Relaxed structures: AuAl2 with Pd on 1 of 7 Au sites and Bi on 6 of 14 Al sites

The cell and atoms relaxed within their starting symmetry. The learned potential PET-MAD chose the sites of any additives.

The crystal (Al8Au6Bi6Pd), relaxed in r2SCAN:
21
Lattice="7.488 0.0656 -0.0624 -1.1925 7.2564 -0.383 -1.3041 -1.8995 9.0842" pbc="T T T"
Au 0.062 0.033 0.093
Al 6.225 2.382 0.098
Al 3.853 6.886 0.283
Au 3.758 1.872 0.795
Al 2.567 4.174 1.035
Al 1.338 1.618 1.603
Au 0.121 3.866 1.711
Au 3.63 5.849 2.607
Bi -1.055 6.474 2.668
Bi 5.061 3.324 2.934
Bi 1.444 4.709 4.198
Bi 3.458 0.718 4.375
Bi -0.182 2.057 5.648
Au 1.163 -0.499 6.004
Bi 3.744 4.011 6.494
Al 6.274 -0.563 6.843
Pd 4.874 1.455 6.873
Al 2.487 1.085 7.546
Au 1.199 3.375 7.847
Al 1.208 -1.602 8.298
Al -1.316 2.999 8.437
